Relaxed surfaces of GeTa2O6 (C2/c)

Miller indices refer to the conventional cell with roughly a = 16.4 Å, b = 4.8 Å, c = 5.5 Å, beta = 91.0°. A slab's termination, or an adsorbate's site, needn't be the most stable one. Unless it was free, the lattice is the bulk crystal's, which may come from another functional.

A (100) slab (4 Ge, 24 O and 8 Ta atoms), relaxed in r2SCAN+rVV10:
36
Lattice="4.8493 0 0 0 5.4997 0 0 0 31.688" pbc="T T F"
Ge 3.625 4.534 7.896
O 4.442 0.56 8.612
O 0.073 3.478 8.717
O 2.37 4.955 9.639
O 2.471 2.295 9.744
Ta 3.652 0.946 10.248
Ta 1.124 3.627 10.228
O 0.233 1.969 11.117
O 4.587 4.732 11.164
O 2.644 0.748 12.106
O 2.123 3.53 12.165
Ta 1.234 1.825 13.04
Ta 3.606 4.561 13.004
O 0.149 0.376 13.494
O 4.645 3.1 13.481
O 2.106 2.102 14.66
O 2.811 4.959 14.71
Ge 3.379 1.215 15.757
Ge 1.47 4.223 15.931
O 2.039 0.479 16.978
O 2.743 3.336 17.028
O 0.205 2.338 18.207
O 4.7 5.062 18.194
Ta 3.615 3.613 18.648
Ta 1.243 0.877 18.684
O 2.727 1.908 19.523
O 2.205 4.69 19.582
O 0.263 0.706 20.524
O 4.617 3.469 20.571
Ta 1.197 4.492 21.44
Ta 3.726 1.811 21.46
O 2.378 3.143 21.944
O 2.479 0.483 22.049
O 4.776 1.96 22.971
O 0.407 4.878 23.076
Ge 1.224 0.904 23.792

A (31-1) slab (8 Ge, 48 O and 16 Ta atoms), relaxed in r2SCAN+rVV10:
72
Lattice="7.3323 0 0 2.4985 10.0002 0 0 0 26.9204" pbc="T T F"
O 7.759 4.423 7.736
O 6.493 2.118 7.771
O 4.98 6.781 7.843
O 2.727 2.046 8.035
O 4.349 4.041 8.143
Ta 0.981 2.535 8.513
Ta 4.788 2.142 8.594
O 2.356 6.131 8.759
O 7.301 7.502 8.847
Ge 5.487 8.335 8.754
Ge 8.723 8.996 8.786
O 4.842 0.264 8.882
Ta 4.166 5.645 9.054
Ta 7.872 5.636 9.123
O 0.728 1.245 9.82
O 1.29 3.826 9.886
O 6.076 5.185 9.994
O 5.228 2.655 10.311
O 4.457 7.281 10.351
O 9.01 8.78 10.667
O 3.628 4.715 10.932
O 8.484 5.988 11.161
Ge 0.559 1.04 11.686
Ta 5.569 4.198 11.68
Ta 1.947 4.176 11.813
O 6.575 8.008 11.803
O 2.227 2.27 11.913
O 4.321 9.615 11.9
Ge 3.877 1.217 12.13
O 7.325 3.807 12.137
Ta 8.396 7.767 12.076
Ta 4.658 7.823 12.167
O 5.394 5.811 12.758
O 4.699 2.934 12.864
O 2.913 7.289 12.94
O 8.445 9.257 13.375
O 2.304 4.697 13.545
O 7.836 6.666 13.98
O 3.551 1.02 14.056
O 5.355 8.143 14.163
O 0.925 0.147 14.784
Ge 4.373 2.737 14.79
Ta 6.091 6.131 14.753
Ta 2.353 6.187 14.844
O 6.023 1.684 15.007
O 6.428 4.339 15.021
O 4.174 5.946 15.117
Ta 8.802 9.778 15.108
Ge 7.692 2.914 15.235
Ta 5.18 9.756 15.24
O 2.265 7.966 15.759
O 7.121 9.239 15.989
O 1.739 5.174 16.254
O 3.022 1.299 16.61
O 6.292 6.673 16.569
O 4.673 8.769 16.926
O 6.96 0.128 17.034
O 7.523 2.709 17.1
Ta 2.877 8.318 17.797
Ta 6.583 8.309 17.867
O 3.409 3.69 18.038
Ge 2.026 4.958 18.134
O 3.448 6.452 18.073
Ge 5.261 5.62 18.167
O 8.393 7.823 18.161
Ta 3.462 1.812 18.326
Ta 7.27 1.42 18.407
O 6.4 9.913 18.778
O 5.524 1.908 18.885
O 1.758 1.836 19.149
O 5.769 7.174 19.078
O 2.99 9.531 19.185

A (11-1) slab (6 Ge, 36 O and 12 Ta atoms), relaxed in r2SCAN+rVV10 with the first 22 atoms held:
54
Lattice="7.3323 0 0 -1.6267 8.5845 0 0 0 27.3629" pbc="T T F"
O 0.059 3.08 11.364
O 4.793 1.897 11.741
O 1.83 8.211 12.066
O -0.767 7.028 12.442
O 5.343 4.654 12.61
O 2.43 3.388 12.8
Ta 1.023 6.651 12.774
Ta 4.661 6.658 12.806
O 4.399 8.472 13.283
Ge 4.547 1.097 13.468
O 2.914 5.937 13.451
Ge 0.496 1.189 13.895
O 0.503 4.933 13.912
O 6.35 2.398 14.08
Ta 2.393 4.219 14.589
Ta 6.088 4.212 14.557
O 0.986 7.482 14.563
O 5.406 6.216 14.753
O 4.184 3.842 14.921
O 1.586 2.659 15.297
O 0.25 0.389 15.622
O 3.358 7.79 15.999
O 0.084 6.039 7.458
Ge -0.468 7.842 7.777
O 5.207 7.128 8.354
O 2.645 5.97 8.653
Ta 0.76 5.577 9.113
O 1.294 3.768 9.163
Ta 4.348 5.886 9.376
O 0.424 7.512 9.575
O 6.097 4.85 9.686
Ge 3.462 0.176 10.18
O 3.826 4.022 10.269
O 2.254 1.528 10.552
Ta 1.975 3.289 10.934
O 4.174 6.78 10.997
Ta 5.591 3.474 11.167
O 1.321 5.47 11.196
O 2.095 5.4 16.167
Ta 5.158 7.396 16.196
O -0.757 4.091 16.366
Ta 1.442 7.582 16.429
O 2.789 0.757 16.811
O -0.409 6.848 17.094
Ge 1.581 2.109 17.183
O 4.652 6.02 17.677
O 2.992 3.358 17.788
Ta -0.931 4.984 17.987
Ta 2.656 5.293 18.25
O 2.123 7.102 18.2
O 0.772 4.9 18.71
O 5.542 3.742 19.009
Ge 3.885 3.029 19.586
O 3.333 4.831 19.905

A (110) slab (6 Ge, 36 O and 12 Ta atoms), relaxed in r2SCAN+rVV10:
54
Lattice="5.4997 0 0 -0.0309 8.7372 0 0 0 30.6465" pbc="T T F"
Ge 4.99 7.561 7.847
O 4.731 5.735 7.864
O 4.436 2.447 8.835
O 3.69 8.333 8.856
Ta 4.52 4.292 9.098
O 2.006 2.153 9.81
O 2.919 4.704 9.811
Ta 3.621 1.032 10.125
O 0.322 4.488 10.378
O 5.191 0.502 11.042
Ta 1.858 3.525 11.125
O 2.458 0.198 11.453
O 3.665 2.714 11.648
Ge 3.839 6.199 12.095
O 0.851 2.479 12.365
O 2.255 5.035 12.38
Ta 0.919 0.316 12.556
O 0.624 7.26 12.872
O 4.965 4.854 13.083
Ta 4.567 2.995 13.43
O 4.685 0.924 13.667
O 3.35 7.077 13.67
Ge 1.14 5.708 13.861
O 1.92 0.728 14.279
O 3.035 3.141 14.442
O 0.293 3.015 14.932
Ta 3.614 8.444 14.88
O 5.145 7.73 15.714
Ta 1.824 2.302 15.767
O 2.403 7.605 16.204
O 3.549 1.281 16.368
Ge 4.298 5.037 16.786
O 0.784 1.085 16.98
O 2.088 3.669 16.977
Ta 0.871 7.751 17.217
O 0.473 5.892 17.563
O 4.814 3.486 17.774
Ta 4.549 1.693 18.09
O 3.183 5.711 18.266
O 4.587 8.267 18.281
Ge 1.599 4.546 18.552
O 1.773 8.032 18.998
O 3.011 1.811 19.194
Ta 3.58 7.221 19.522
O 0.277 1.506 19.605
O 5.116 6.257 20.268
Ta 1.848 0.977 20.521
O 2.519 6.042 20.836
O 3.432 8.593 20.836
Ta 0.918 6.454 21.549
O 1.748 2.413 21.79
O 1.001 8.299 21.812
Ge 0.448 3.185 22.799
O 0.707 5.011 22.782

A (111) slab (6 Ge, 36 O and 12 Ta atoms), relaxed in r2SCAN+rVV10:
54
Lattice="7.3323 0 0 1.5804 8.5931 0 0 0 25.8121" pbc="T T F"
O 7.327 5.685 7.23
Ge 5.285 8.238 7.77
O 1.216 3.213 8.149
O 2.312 0.553 8.525
O 2.539 5.456 8.621
Ta 7.912 4.935 8.671
O 5.122 6.622 8.942
O 6.007 3.945 9.088
O 3.741 2.966 9.219
Ta 4.196 4.975 9.238
O 4.834 0.369 9.341
Ta 1.83 2.034 9.562
O 7.272 1.532 9.724
Ta 5.517 2.103 9.789
O 7.671 6.432 10.079
Ge 6.144 7.376 10.643
O 1.296 3.74 10.723
O 4.127 5.123 11.066
Ge 1.95 7.179 11.067
O 2.427 1.323 11.259
O 5.314 2.43 11.611
O 7.953 8.376 11.881
O 6.497 4.672 12.411
O 1.717 5.951 12.466
Ta 1.014 4.234 12.584
Ta 4.63 4.321 12.76
O 0.456 2.128 12.887
O 2.96 3.351 12.925
Ta 6.119 1.158 13.052
Ta 2.402 1.245 13.228
O 3.28 8.122 13.346
O 4.252 0.808 13.401
O 4.376 5.697 13.931
O 5.434 3.049 14.201
O 0.99 4.156 14.553
O 6.621 0.356 14.746
Ge 3.047 6.894 14.745
O 2.12 1.739 15.089
Ge 6.186 6.696 15.169
O 4.658 7.64 15.733
Ta 5.232 3.376 16.023
O 3.476 3.947 16.088
Ta 1.586 3.445 16.25
O 5.915 5.11 16.471
Ta 6.553 0.504 16.574
O 7.007 2.514 16.593
O 4.742 1.534 16.724
O 7.207 7.45 16.87
Ta 2.837 0.544 17.141
O 0.878 0.023 17.191
O 1.105 4.926 17.287
O 2.201 2.266 17.663
Ge 7.044 5.834 18.042
O 5.002 8.388 18.582

A (13-1) slab (14 Ge, 84 O and 28 Ta atoms), relaxed in r2SCAN+rVV10:
126
Lattice="10.3405 0 0 -0.3788 14.018 0 0 0 29.7878" pbc="T T F"
O 0.266 10.76 8.021
Ge 8.897 10.268 8.747
O 7.865 11.786 8.92
O 4.922 12.676 9.324
Ta 1.532 10.696 9.413
O 7.59 6.425 9.597
O 3 9.565 9.582
O 2.193 12.389 9.82
Ge 5.804 5.893 9.903
Ta 6.74 12.927 9.94
O 9.894 2.709 10.001
O 8.27 0.345 10.115
O 4.877 7.39 10.395
Ge 2.869 2.669 10.508
O 0.282 10.074 10.585
Ta 3.673 13.303 10.735
O 5.649 0.389 10.974
O 7.21 2.691 11.003
Ta 8.842 6.23 11.004
O 2.878 0.742 11.133
Ta 8.945 1.888 11.198
O 0.064 5.227 11.247
O 1.862 7.845 11.206
Ta 3.663 8.57 11.255
O 4.398 2.918 11.496
O 6.723 12.049 11.545
O 9.35 7.89 11.623
O 4.961 9.901 11.782
O 1.681 2.908 12.048
Ge 9.774 12.695 11.988
O 0.039 0.636 12.077
Ta 5.858 1.981 12.201
O 7.679 5.489 12.173
Ta 0.585 8.868 12.304
O 3.856 12.274 12.255
O 2.286 10.001 12.433
O 9.229 3.304 12.76
O 7.607 0.908 12.911
Ge 1.703 1.023 12.9
Ta 0.702 4.318 12.904
O 1.115 12.594 12.897
O 3.752 7.726 13.028
Ta 5.723 11.215 12.993
O 9.903 10.204 13.141
O 2.108 5.467 13.335
O 6.43 3.372 13.484
O 4.949 1.057 13.639
O 7.136 10.235 13.625
O 8.777 12.577 13.645
Ge 6.894 7.831 13.658
Ta 2.378 11.504 13.73
Ta 7.904 4.381 13.871
O 0.937 7.821 13.893
O 9.725 5.522 14.048
O 5.92 12.822 14.164
O 4.28 10.571 14.28
Ta 2.834 6.91 14.442
Ta 7.743 13.987 14.507
O 0.837 3.28 14.608
O 6.948 5.858 14.641
O 8.51 8.077 14.606
Ge 8.845 10.731 14.572
O 3.124 12.936 14.779
O 9.581 1.046 15.009
O 5.758 8.125 15.146
Ge 3.86 3.252 15.216
O 4.195 5.906 15.182
O 1.528 10.703 15.179
Ta 9.872 7.073 15.345
Ta 4.584 14.014 15.281
O 8.425 3.412 15.507
O 6.785 1.161 15.624
O 2.981 8.461 15.74
O 1.428 6.162 15.895
Ta 4.801 9.602 15.917
O 3.929 1.406 16.143
Ta -0.013 2.478 16.058
Ge 5.812 6.152 16.13
O 7.757 12.926 16.149
O 5.57 3.748 16.163
O 6.276 10.611 16.303
O 0.257 8.516 16.453
O 2.802 3.779 16.647
Ta 6.983 2.768 16.795
O 8.954 6.256 16.76
O 1.25 1.389 16.891
Ta 1.663 9.665 16.884
Ge 0.662 12.959 16.888
O 5.098 13.075 16.876
O 3.476 10.679 17.028
O 0.079 3.982 17.354
O 8.849 1.708 17.533
Ta 1.78 5.115 17.484
O 5.026 8.493 17.615
Ta 6.848 12.002 17.587
O 0.683 11.074 17.74
O 2.326 13.347 17.711
Ge 2.932 1.288 17.8
O 7.744 4.082 18.006
O 5.983 1.933 18.243
O 3.355 6.092 18.165
O 8.307 11.065 18.292
Ta 9.042 5.412 18.532
O 2.301 8.755 18.541
O 0.503 6.138 18.582
Ta 3.761 12.094 18.59
O 9.828 13.241 18.655
Ta 3.864 7.753 18.784
O 5.496 11.292 18.785
O 7.056 13.594 18.814
Ta 9.033 0.68 19.053
O 2.083 3.908 19.203
Ge 9.836 11.314 19.279
O 7.828 6.592 19.393
O 4.436 13.637 19.673
Ta 5.965 1.056 19.847
O 2.811 11.273 19.787
Ge 6.902 8.09 19.884
O 0.172 1.594 19.968
O 9.706 4.417 20.206
O 5.116 7.557 20.191
Ta 0.833 3.286 20.375
O 7.784 1.307 20.464
O 4.84 2.197 20.868
Ge 3.808 3.715 21.041
O 2.099 3.223 21.767

A (11-2) slab (10 Ge, 60 O and 20 Ta atoms), relaxed in r2SCAN+rVV10:
90
Lattice="8.7372 0 0 2.7108 10.8148 0 0 0 27.6656" pbc="T T F"
O 7.238 9.142 7.313
O 4.78 6.894 7.739
Ta 5.42 8.629 7.758
O 3.962 9.757 7.79
O 2.653 5.25 8.443
Ge 1.32 3.964 8.67
O 4.531 3.319 8.861
Ta 4.473 5.215 8.921
O 4.761 0.557 9.038
O 9.963 9.806 8.959
O 6.454 5.516 9.095
Ta 8.126 9.525 9.067
Ge 2.939 10.587 9.259
O 6.022 8.969 9.433
O 8.313 7.644 9.484
O 7.313 2.615 9.774
O 9.114 4.932 10.006
Ta 3.914 1.898 10.091
O 2.279 3.001 10.249
Ta 7.698 6.091 10.365
O 4.228 5.557 10.705
O 3.766 9.155 10.779
O 2.907 0.412 10.904
Ge 2.497 7.701 11.213
O 7.762 9.668 11.179
O 6.121 7.36 11.376
Ta 5.597 9.351 11.399
O 4.988 2.379 11.535
Ta 7.094 2.741 11.487
O 6.658 4.731 11.67
O 7.063 0.782 11.869
Ge 1.744 3.927 11.915
O 8.937 2.783 12.181
O 8.581 6.573 12.16
O 10.297 8.849 12.368
Ta 5.158 5.911 12.472
Ta 9.001 10.129 12.709
O 3.643 7.147 12.774
O 2.582 2.404 13.059
Ge 0.997 1.25 13.208
O 5.535 9.487 13.233
O 4.392 4.388 13.272
O 4.772 0.499 13.657
Ta 4.419 2.469 13.718
O 6.449 2.778 13.727
O 6.305 6.464 13.938
Ta 8.336 6.774 13.947
O 7.983 8.743 14.009
O 8.363 4.854 14.394
O 9.931 10.571 14.432
Ge 3.021 7.992 14.458
O 10.173 6.838 14.606
O 9.112 2.095 14.891
Ta 6.464 9.928 14.957
Ta 7.597 3.331 15.194
O 2.457 0.393 15.297
O 4.174 2.669 15.506
O 3.818 6.46 15.485
Ge 2.274 5.315 15.751
O 5.692 8.46 15.796
O 6.097 4.511 15.996
O 7.767 6.863 16.131
Ta 5.661 6.502 16.179
O 6.634 1.882 16.29
Ta 9.869 10.707 16.267
Ge 1.521 1.542 16.453
O 7.704 10.389 16.487
O 9.847 8.83 16.761
O 0.252 0.087 16.887
O 8.527 3.685 16.96
Ta 5.057 3.151 17.301
O 1.739 6.241 17.416
Ta 8.841 7.344 17.574
O 3.641 4.311 17.66
O 5.442 6.628 17.891
O 6.733 0.273 18.232
O 4.442 1.599 18.181
Ge 3.79 9.47 18.407
O 6.301 3.726 18.571
O 7.994 8.686 18.627
Ta 7.34 10.532 18.599
Ta 8.282 4.028 18.745
O 5.503 10.251 18.706
O 8.224 5.923 18.804
Ge 2.698 5.279 18.996
O 1.365 3.993 19.223
Ta 7.335 0.614 19.908
O 7.975 2.348 19.926
O 2.766 10.3 19.876
O 5.517 0.1 20.352

A (11-2) slab (16 Ge, 96 O and 32 Ta atoms), relaxed in r2SCAN+rVV10:
144
Lattice="8.7372 0 0 2.7108 10.8148 0 0 0 34.7731" pbc="T T F"
O 7.258 9.146 7.308
O 4.788 6.883 7.699
Ta 5.44 8.617 7.731
O 3.99 9.75 7.773
O 2.646 5.261 8.437
Ge 1.31 3.976 8.658
O 4.529 3.334 8.844
Ta 4.47 5.23 8.906
O 4.759 0.562 9.029
O 9.97 9.806 8.965
O 6.441 5.54 9.116
Ta 8.136 9.531 9.071
Ge 2.958 10.578 9.254
O 6.03 8.934 9.416
O 8.327 7.647 9.484
O 7.283 2.618 9.772
O 9.107 4.93 10.01
Ta 3.91 1.914 10.067
O 2.271 3.004 10.223
Ta 7.706 6.107 10.38
O 4.207 5.573 10.694
O 3.756 9.159 10.726
O 2.892 0.421 10.869
Ge 2.472 7.718 11.232
O 7.754 9.679 11.173
O 6.111 7.364 11.388
Ta 5.589 9.368 11.356
O 4.962 2.399 11.529
Ta 7.083 2.753 11.485
O 6.64 4.739 11.675
O 7.034 0.809 11.894
Ge 1.715 3.94 11.897
O 8.918 2.802 12.163
O 8.556 6.592 12.16
Ta 5.141 5.924 12.444
O 10.312 8.904 12.385
Ta 8.988 10.149 12.737
O 3.638 7.16 12.776
O 2.553 2.417 13.053
Ge 0.977 1.252 13.237
O 5.452 9.479 13.184
O 4.366 4.4 13.26
O 4.688 0.509 13.597
Ta 4.394 2.484 13.676
O 6.417 2.774 13.758
O 6.267 6.441 13.974
Ta 8.387 6.815 13.973
O 7.926 8.754 13.959
O 8.359 4.853 14.301
O 10.179 6.912 14.519
Ge 3.009 7.977 14.482
O 9.799 10.625 14.502
O 9.08 2.13 14.873
Ta 6.388 9.951 14.876
Ta 7.645 3.381 15.149
O 2.344 0.381 15.218
O 4.162 2.657 15.49
O 3.863 6.407 15.513
O 5.695 8.421 15.719
Ge 2.477 5.053 15.85
O 6.086 4.519 16.001
Ta 5.74 6.491 16.025
O 7.807 6.815 16.089
O 7.622 10.446 16.338
Ta 9.721 10.795 16.35
O 6.585 1.956 16.398
Ge 1.464 1.407 16.533
O 9.751 8.837 16.683
O 0.077 0.15 16.774
O 8.488 3.827 16.909
Ta 5.069 3.082 17.229
O 1.692 6.066 17.317
O 3.652 4.396 17.456
Ta 9.013 7.379 17.544
O 5.593 6.635 17.864
O 5.267 10.312 17.999
O 4.33 1.624 18.09
Ge 3.88 9.055 18.24
O 6.459 0.016 18.435
O 7.496 8.506 18.375
Ta 7.071 10.482 18.424
O 6.274 3.647 18.684
Ta 8.341 3.971 18.748
O 7.995 5.943 18.772
Ge 2.867 5.408 18.923
O 8.386 2.041 19.054
O 1.48 4.055 19.26
O 9.919 7.805 19.283
Ta 6.437 7.081 19.624
O 3 10.081 19.556
Ta 7.693 0.511 19.898
O 5.002 8.332 19.9
Ge 2.335 2.485 20.291
O 3.902 3.549 20.254
O 6.993 10.652 20.271
O 5.722 5.609 20.472
O 6.155 1.708 20.814
Ta 5.694 3.647 20.8
O 7.814 4.021 20.799
O 7.664 7.687 21.015
Ta 9.687 7.978 21.097
O 9.393 9.953 21.176
O 9.715 6.062 21.514
Ge 4.367 9.209 21.536
O 8.629 0.982 21.589
O 2.791 8.045 21.72
Ta 5.093 0.313 22.036
O 1.706 3.302 21.997
Ta 8.94 4.538 22.329
O 3.77 1.558 22.388
O 5.525 3.87 22.613
O 5.163 7.66 22.611
Ge 3.629 6.522 22.876
O 7.047 9.653 22.879
O 7.441 5.722 23.098
O 9.119 8.062 23.244
Ta 6.999 7.709 23.288
Ta 8.492 1.094 23.417
O 7.97 3.097 23.385
Ge 2.872 2.743 23.541
O 6.327 0.783 23.6
O 11.189 10.04 23.904
O 1.588 1.303 24.047
O 9.874 4.889 24.079
Ta 6.375 4.354 24.393
O 3.073 7.458 24.55
Ta 10.172 8.548 24.706
O 4.975 5.532 24.763
O 6.798 7.844 25.001
O 5.755 2.815 25.289
O 8.051 1.528 25.357
Ge 5.097 10.699 25.519
Ta 5.945 0.931 25.702
O 7.64 4.922 25.657
O 9.322 9.9 25.744
O 4.112 0.656 25.809
Ta 9.612 5.231 25.867
O 9.552 7.128 25.93
Ge 4.034 6.486 26.115
O 2.698 5.201 26.336
O 1.354 0.712 27
Ta 8.641 1.845 27.042
O 9.294 3.579 27.074
O 6.823 1.316 27.465

A (312) slab (16 Ge, 96 O and 32 Ta atoms), relaxed in r2SCAN+rVV10:
144
Lattice="10.3405 0 0 -5.1249 9.8542 0 0 0 33.6233" pbc="T T F"
O 5.203 2.864 7.277
O 6.482 0.27 7.947
O 3.7 7.986 7.89
O 1.649 0.579 8.037
O 9.199 0.799 8.325
O -1.622 5.83 8.295
Ge 4.922 6.72 8.294
Ta 6.065 2.119 8.563
Ta 2.783 9.358 8.839
Ge -2.449 7.39 8.991
Ta 0.533 1.356 9.106
O 7.395 3.411 9.091
O -0.044 3.415 9.299
Ta -1.663 4.635 9.716
O -0.846 8.116 9.661
O 4.886 2.042 9.995
O 2.134 2.441 9.983
O 4.754 7.036 10.108
O 2.067 7.855 10.092
O 7.689 0.675 10.39
O 0.129 5.627 10.5
Ta 1.375 4.103 10.616
O 2.873 5.166 10.616
O -2.625 6.148 10.573
O 0.397 0.333 10.674
Ge 3.474 1.258 10.867
Ta 0.264 7.624 11.046
Ta 3.473 6.903 11.453
O -1.654 3.884 11.639
O 0.737 9.293 11.845
O 3.705 8.759 12.079
Ge 5.419 3.624 12.218
O -3.783 8.112 12.188
Ta 7.376 0.556 12.275
O 3.665 2.638 12.342
O 0.962 3.424 12.291
Ge -2.823 6.52 12.484
O 1.65 6.757 12.504
O -1.096 7.536 12.462
Ta -4.808 9.582 12.526
O 6.399 2.073 12.625
O 9.211 1.388 12.807
O 4.372 6.124 12.896
O 1.664 0.946 13.116
Ta -0.984 3.323 13.277
Ta 2.335 2.646 13.773
O -0.295 5.11 13.826
Ge -0.956 8.963 13.877
O 2.213 9.658 14.098
O 5.297 3.966 14.195
O 2.521 4.607 14.154
Ta 1.132 6.152 14.35
O 7.974 3.444 14.483
O 5.033 9.034 14.467
O 0.492 2.69 14.73
O -2.498 8.27 14.702
Ta 4.345 5.554 14.82
O 2.992 7.087 15.009
O 0.216 7.747 14.964
O 3.303 2.019 15.193
Ge 6.424 2.735 15.283
O 5.758 6.6 15.36
Ta 3.234 9.027 15.501
Ta -3.892 8.393 15.882
O 8.954 0.954 16.037
O 1.136 5.526 16.202
O 1.424 0.468 16.381
Ta -0.005 2.108 16.583
O 3.866 4.87 16.606
O -0.861 9.685 16.579
O 6.588 4.139 16.737
Ge -2.009 5.12 16.657
O 1.858 9.107 16.887
Ta 3.235 1.284 17.04
O -1.034 3.561 17.045
Ge 0.114 8.126 16.966
O 4.58 8.376 17.018
O 1.806 2.924 17.242
O -3.031 7.72 17.421
O 4.617 2.438 17.586
Ta 1.997 4.853 17.741
Ta 5.212 4.22 18.122
Ge 7.147 0.657 18.34
O 2.688 6.646 18.264
O -0.073 1.372 18.43
O 5.454 6.16 18.614
O -2.111 5.499 18.66
Ta 4.101 7.692 18.804
O 2.738 0.702 18.893
O 0.603 4.977 18.921
O 0.472 9.802 19.14
O 3.413 4.212 19.156
Ta -3.026 7.094 19.273
O 3.149 9.281 19.428
O 6.233 3.588 19.525
O -4.415 8.639 19.469
Ge -0.939 4.283 19.746
O -1.599 8.136 19.797
Ta 0.895 0.746 19.851
Ta 4.214 0.069 20.346
O 1.566 2.446 20.508
O 4.074 7.122 20.727
O 4.359 2.004 20.816
O 7.171 1.319 20.998
Ta 2.914 3.665 21.097
O 6.795 6.49 21.119
Ge 0.929 6.726 21.139
O -0.799 5.711 21.161
O 9.906 0.754 21.282
Ta 6.195 2.836 21.348
O -2.857 9.823 21.332
O 1.888 5.134 21.435
Ge 3.027 9.622 21.405
O 4.741 4.487 21.544
O 7.709 3.953 21.778
O -0.241 9.362 21.985
Ta 4.973 6.344 22.17
Ta -2.159 5.622 22.577
Ge -0.244 2.134 22.756
O 2.833 3.059 22.949
O 5.572 8.08 23.007
Ta -3.27 9.143 23.007
O 0.731 7.098 23.05
O -2.024 7.619 23.123
O 5.881 2.717 23.234
O 6.379 5.391 23.531
O 3.692 6.21 23.515
O 1.096 0.951 23.64
O 8.685 1.35 23.629
Ta -0.232 8.611 23.907
O -1.049 5.131 23.962
O -1.851 9.831 24.324
Ta 2.697 2.036 24.517
O 1.051 9.835 24.532
Ge 0.554 5.856 24.632
Ta 5.662 3.888 24.784
Ta 7.506 1.273 25.061
O 4.371 2.593 25.298
Ge 3.524 6.526 25.329
O -0.273 7.417 25.328
O 1.581 2.813 25.586
O 7.089 3.122 25.677
O 4.746 5.26 25.734
O 8.368 0.528 26.346

A (201) slab (6 Ge, 36 O and 12 Ta atoms), relaxed in r2SCAN+rVV10:
54
Lattice="4.8493 0 0 2.4246 10.0522 0 0 0 30.7492" pbc="T T F"
O 3.648 6.449 7.058
Ta 3.496 6.471 8.774
O 1.71 6.709 9.435
O 4.217 4.957 9.623
O 4.246 8.007 9.602
O 4.482 2.289 9.684
Ge 5.615 3.756 9.786
O 6.485 9.624 9.777
Ta 5.852 8.011 10.623
Ta 3.753 1.096 10.871
O 2.429 2.268 11.639
O 4.965 9.598 11.755
O 5.163 3.877 11.875
O 5.2 6.702 12.012
O 2.505 8.236 11.995
Ge 3.866 5.313 12.109
O 5.057 1.006 12.189
Ta 1.224 2.678 13.084
Ta 3.567 9.307 13.085
Ge 5.813 6.812 13.942
O 2.074 1.005 14.054
O 2.254 3.859 14.056
O 4.491 5.336 14.096
O 4.466 8.122 14.179
O 4.545 2.504 14.409
O 7.004 9.699 14.407
Ta 3.572 0.888 15.341
Ta 3.702 4.189 15.408
O 2.729 2.574 16.34
O 2.695 5.43 16.342
O 5.233 7.008 16.57
O 5.019 1.218 16.694
O 5.2 4.072 16.695
O 5.207 9.794 16.653
Ge 3.886 8.317 16.807
Ta 1.201 2.399 17.665
Ta 6.131 5.822 17.664
O 2.217 4.072 18.56
Ge 5.832 9.817 18.64
O 4.498 8.427 18.737
O 2.344 6.893 18.754
O 2.111 1.2 18.874
O 4.734 5.532 18.994
O 4.844 2.81 19.11
Ta 3.521 3.981 19.879
Ta 3.847 7.118 20.126
Ge 1.659 1.321 20.963
O 3.214 5.505 20.972
O 3.057 0.12 21.127
O 2.792 2.789 21.066
O 5.452 7.122 21.147
O 3.139 8.421 21.314
Ta 6.202 8.659 21.975
O 6.05 8.68 23.692

A (001) slab (4 Ge, 24 O and 8 Ta atoms), relaxed in r2SCAN+rVV10 with the first 16 atoms held:
36
Lattice="4.8493 0 0 2.4246 8.3941 0 0 0 25.2617" pbc="T T F"
O 6.891 7.272 10.438
O 5.174 3.681 10.708
Ta 6.083 5.6 10.808
Ge 0.921 0.025 11.256
Ta 3.658 2.845 11.704
O 2.749 4.763 11.804
O 4.467 1.172 12.073
O 5.083 6.043 12.312
O 2.191 2.411 12.95
O 2.807 7.282 13.188
O 4.525 3.692 13.458
Ta 3.615 5.61 13.558
Ge 3.928 0.035 14.006
Ta 1.191 2.855 14.454
O 2.1 4.773 14.554
O 0.383 1.183 14.823
O 3.185 6.694 7.273
O 2.845 3.209 7.469
O 5.187 4.02 7.689
Ge 6.952 8.122 7.945
Ta 3.712 5.114 8.133
O 0.85 1.084 8.403
Ta 1.539 2.861 8.668
O 2.246 4.764 9.273
O 4.683 5.98 9.463
O 2.704 2.327 10.173
O 4.57 6.127 15.089
O 2.591 2.474 15.799
O 5.028 3.691 15.989
Ta 5.735 5.593 16.593
O 6.424 7.371 16.859
Ta 3.562 3.341 17.129
Ge 0.322 0.333 17.317
O 2.087 4.435 17.573
O 4.429 5.246 17.792
O 4.089 1.76 17.989
